Relaxed surfaces of Hf5Si3N (P63/mcm)

Miller indices refer to the conventional cell with roughly a = 7.8 Å, c = 5.5 Å. A slab's termination, or an adsorbate's site, needn't be the most stable one. Unless it was free, the lattice is the bulk crystal's, which may come from another functional.

A (11-22) slab (50 Hf, 10 N and 30 Si atoms), relaxed in PBEsol:
90
Lattice="9.5022 0 0 0 13.4351 0 0 0 25.3531" pbc="T T F"
Si 6.719 0 7.685
Hf 1.786 1.569 7.923
Si 5.706 4.046 7.902
Si 5.706 9.389 7.902
Hf 1.786 11.866 7.923
N 3.198 0 8.148
Hf 7.734 2.385 8.116
Hf 3.076 4.492 8.071
Hf 3.076 8.943 8.071
Hf 7.734 11.05 8.116
Hf 5.838 6.718 8.275
Si 0.498 3.975 8.373
Hf 0.532 6.718 8.424
N 7.872 6.718 8.414
Si 0.498 9.46 8.373
Si 9.114 0 8.554
Hf 4.744 1.555 8.839
Hf 4.744 11.88 8.839
Si 3.269 6.718 9.544
Hf 7.97 5.093 9.867
Hf 7.97 8.343 9.867
Si 2.692 2.709 10.215
Si 2.692 10.726 10.215
Hf 9.492 2.141 10.375
Hf 4.715 4.505 10.422
Hf 4.715 8.93 10.422
Hf 9.492 11.294 10.375
Hf 2.524 0 10.489
N 4.751 0 10.451
Hf 7.05 0 10.547
N 0.037 6.718 10.462
Si 6.82 2.708 10.644
Si 6.82 10.727 10.644
Hf 1.577 5.131 11.058
Si 6.14 6.718 11.142
Hf 1.577 8.304 11.058
Si 0.192 0 12.002
Hf 4.807 1.589 12.099
Hf 4.807 11.846 12.099
Si 9.013 3.99 12.42
Si 9.013 9.445 12.42
Hf 8.809 6.718 12.593
N 6.341 0 12.677
Hf 1.589 2.237 12.677
Hf 6.341 4.471 12.677
N 1.589 6.718 12.677
Hf 6.341 8.964 12.677
Hf 1.589 11.198 12.677
Hf 3.873 6.718 12.761
Si 3.668 3.99 12.933
Si 3.668 9.445 12.933
Hf 7.874 1.589 13.254
Hf 7.874 11.846 13.254
Si 2.987 0 13.351
Si 6.541 6.718 14.211
Hf 1.602 5.131 14.295
Hf 1.602 8.304 14.295
Si 5.861 2.708 14.709
Si 5.861 10.727 14.709
Hf 5.631 0 14.806
Hf 0.655 0 14.864
N 7.93 0 14.902
Hf 7.967 4.505 14.931
N 3.142 6.718 14.891
Hf 7.967 8.93 14.931
Hf 3.189 2.141 14.978
Hf 3.189 11.294 14.978
Si 0.486 2.709 15.139
Si 0.486 10.726 15.139
Hf 4.711 5.093 15.486
Hf 4.711 8.343 15.486
Si 9.412 6.718 15.809
Hf 7.938 1.555 16.514
Hf 7.938 11.88 16.514
Si 3.567 0 16.799
Hf 2.647 6.718 16.929
N 4.81 6.718 16.939
Si 2.681 3.975 16.98
Si 2.681 9.46 16.98
Hf 6.843 6.718 17.078
N 9.483 0 17.206
Hf 4.947 2.385 17.237
Hf 4.947 11.05 17.237
Hf 0.103 4.492 17.282
Hf 0.103 8.943 17.282
Hf 1.393 1.569 17.43
Hf 1.393 11.866 17.43
Si 6.975 4.046 17.451
Si 6.975 9.389 17.451
Si 5.962 0 17.668

A (10-11) slab (60 Hf, 12 N and 36 Si atoms), relaxed in PBEsol:
108
Lattice="9.5022 0 0 3.1703 14.1625 0 0 0 27.8795" pbc="T T F"
N 3.333 1.268 7.654
Hf 4.956 14.112 7.743
Hf 4.578 2.96 7.882
Hf 4.582 6.39 8.211
Hf 10.997 13.604 8.175
Si 9.392 1.703 8.325
Si 2.593 4.61 8.515
Si 6.241 8.738 8.451
Si 6.556 4.647 8.697
Hf 6.312 11.348 8.734
Si 9.07 11.799 8.66
Hf 4.738 0.096 8.807
Hf 1.696 7.202 8.925
Hf 9.23 4.345 8.966
Si 3.685 11.952 8.981
N 11.088 9.155 9.645
Hf 2.416 2.129 9.713
Hf 8.873 9.253 9.742
N 4.697 2.124 9.788
Hf 7.048 2.16 9.816
Hf 3.851 9.253 9.799
Hf 6.461 6.889 10.273
Si 5.776 13.591 10.314
Si 9.137 6.618 10.469
Hf 12.576 14.155 10.45
Hf 11.134 11.19 10.63
Si 9.915 13.728 10.664
Hf 4.805 4.144 10.829
Si 3.731 6.716 10.793
Si 6.421 9.622 10.913
Si 9.624 2.631 11.116
Hf 1.605 4.928 11.082
Hf 7.838 11.971 11.108
Hf 4.804 1.148 11.798
N 6.345 2.846 11.827
Hf 11.182 8.209 11.832
N 3.143 9.926 11.787
Hf 7.896 4.522 11.935
Hf 4.707 11.585 11.873
Hf 1.604 0.713 12.508
Si 2.97 3.047 12.493
Hf 7.882 7.85 12.495
Si 9.363 10.155 12.462
Si 5.843 6.052 12.848
Hf 7.881 1.538 12.893
Hf 4.731 8.59 12.856
Si 12.234 13.162 12.945
Hf 3.169 5.662 13.248
Si 9.961 6.179 13.245
Hf 9.548 12.758 13.176
Si 6.847 13.272 13.309
Hf 2.478 10.598 13.844
Hf 5.644 3.524 13.887
N 4.781 10.606 13.894
N 7.904 3.562 13.986
Hf 10.208 3.57 14.035
Hf 7.042 10.644 13.993
Si 5.838 0.896 14.57
Si 2.725 7.989 14.635
Hf 9.517 8.506 14.632
Hf 3.137 1.41 14.704
Si 0.452 1.007 14.934
Hf 7.955 5.578 15.024
Si 6.843 8.116 15.031
Hf 4.804 12.63 14.986
Si 3.323 4.013 15.418
Hf 4.804 6.319 15.384
Si 9.715 11.121 15.386
Hf 11.082 13.455 15.372
Hf 4.789 9.646 15.944
Hf 7.978 2.584 16.006
Hf 1.503 5.96 16.047
N 9.543 4.242 16.093
N 6.34 11.322 16.052
Hf 7.882 13.021 16.082
Hf 4.848 2.198 16.771
Hf 11.081 9.24 16.798
Si 3.062 11.538 16.764
Si 6.264 4.546 16.967
Si 8.954 7.452 17.086
Hf 7.88 10.024 17.051
Si 2.771 0.44 17.216
Hf 1.551 2.978 17.249
Hf 0.109 0.014 17.429
Si 3.548 7.55 17.41
Si 6.909 0.578 17.565
Hf 6.224 7.279 17.606
Hf 3.813 4.915 18.138
Hf 8.835 4.916 18.08
Hf 5.638 12.008 18.064
N 7.988 12.044 18.091
N 1.597 5.014 18.235
Hf 10.269 12.04 18.167
Si 9.001 2.216 18.898
Hf 3.455 9.823 18.914
Hf 10.989 6.966 18.954
Hf 6.374 2.82 19.146
Hf 7.948 14.072 19.073
Si 3.616 2.369 19.219
Si 6.13 9.521 19.183
Si 6.445 5.431 19.428
Si 10.092 9.559 19.365
Si 3.293 12.465 19.554
Hf 1.688 0.564 19.705
Hf 8.103 7.778 19.668
Hf 8.108 11.209 19.998
Hf 7.729 0.056 20.136
N 9.352 12.9 20.225

A (0001) slab (40 Hf, 8 N and 24 Si atoms), relaxed in PBEsol:
72
Lattice="7.7568 0 0 0 13.4351 0 0 0 25.9772" pbc="T T F"
Hf 0.125 9.022 7.506
Hf 3.831 11.081 7.503
N 0.03 0.056 7.862
Si 0.806 6.764 8.739
Si 5.482 9.43 8.703
Si 4.556 13.352 8.683
Si 5.398 4.084 8.83
Si 1.573 10.717 8.876
Hf 6.871 11.879 8.875
Hf 6.885 1.486 8.97
Hf 1.744 13.414 8.976
Si 1.58 2.739 9.077
Hf 2.958 5.118 9.087
Hf 5.79 6.748 9.103
Hf 2.946 8.415 9.1
Hf 3.938 2.172 10.018
Hf 7.716 4.543 10.043
N 3.89 6.726 10.146
Hf 7.741 8.964 10.245
Hf 3.894 11.164 10.249
N 7.736 13.429 10.393
Si 6.187 2.727 11.548
Si 2.3 3.958 11.498
Hf 4.792 5.107 11.63
Hf 2.021 6.709 11.62
Si 7.01 6.713 11.632
Si 2.298 9.431 11.643
Si 6.189 10.724 11.635
Si 3.143 13.428 11.614
Hf 0.913 1.579 11.709
Hf 4.805 8.315 11.652
Hf 0.91 11.861 11.678
Hf 5.935 13.428 11.678
Hf 3.885 2.244 12.945
Hf 0.007 4.46 12.946
N 3.865 6.711 12.897
Hf 7.75 8.962 13.032
Hf 3.871 11.178 13.031
N 0.013 13.429 13.081
Hf 6.83 1.598 14.325
Si 1.58 2.714 14.334
Si 5.446 4.007 14.342
Hf 2.968 5.143 14.299
Hf 5.7 6.71 14.299
Hf 2.965 8.296 14.268
Hf 6.843 11.824 14.347
Si 4.625 13.431 14.346
Si 0.735 6.71 14.364
Si 5.448 9.444 14.43
Hf 1.857 13.426 14.357
Si 1.578 10.676 14.479
N 3.899 6.712 15.584
Hf 3.894 2.246 15.733
Hf 7.741 4.447 15.728
N 7.746 0.008 15.831
Hf 3.919 11.261 15.934
Hf 7.697 8.889 15.959
Hf 5.845 0.03 16.875
Hf 0.932 1.697 16.877
Si 2.298 9.457 16.9
Hf 0.921 11.835 16.89
Hf 2.135 6.697 17.001
Hf 4.75 8.204 17.007
Si 2.305 4 17.101
Hf 4.764 5.162 17.103
Si 6.237 10.802 17.147
Si 3.072 0.046 17.238
Si 6.153 2.712 17.275
Si 7.079 6.635 17.294
N 3.848 6.774 18.115
Hf 3.754 2.305 18.471
Hf 0.047 4.363 18.474

A (10-10) slab (20 Hf, 4 N and 12 Si atoms), relaxed in PBEsol:
36
Lattice="5.4886 0 0 0 7.7568 0 0 0 27.1638" pbc="T T F"
Si 1.372 2.29 7.523
Si 4.116 5.467 7.523
Hf 0 0 7.966
Hf 2.744 0 7.966
Hf 4.116 2.987 8.645
Hf 1.372 4.77 8.645
Si 4.116 0.733 10.199
Hf 1.372 2.065 10.244
N 0 3.878 10.225
N 2.744 3.878 10.225
Hf 4.116 5.692 10.244
Si 1.372 7.024 10.199
Hf 4.116 2.957 11.809
Hf 1.372 4.8 11.809
Hf 0 0 12.445
Hf 2.744 0 12.445
Si 1.372 2.308 12.951
Si 4.116 5.449 12.951
Si 4.116 1.571 14.213
Si 1.372 6.186 14.213
Hf 0 3.878 14.719
Hf 2.744 3.878 14.719
Hf 1.372 0.921 15.354
Hf 4.116 6.836 15.354
N 0 0 16.939
N 2.744 0 16.939
Hf 4.116 1.813 16.92
Hf 1.372 5.944 16.92
Si 1.372 3.146 16.965
Si 4.116 4.611 16.965
Hf 1.372 0.892 18.518
Hf 4.116 6.865 18.518
Hf 0 3.878 19.197
Hf 2.744 3.878 19.197
Si 4.116 1.589 19.641
Si 1.372 6.168 19.641
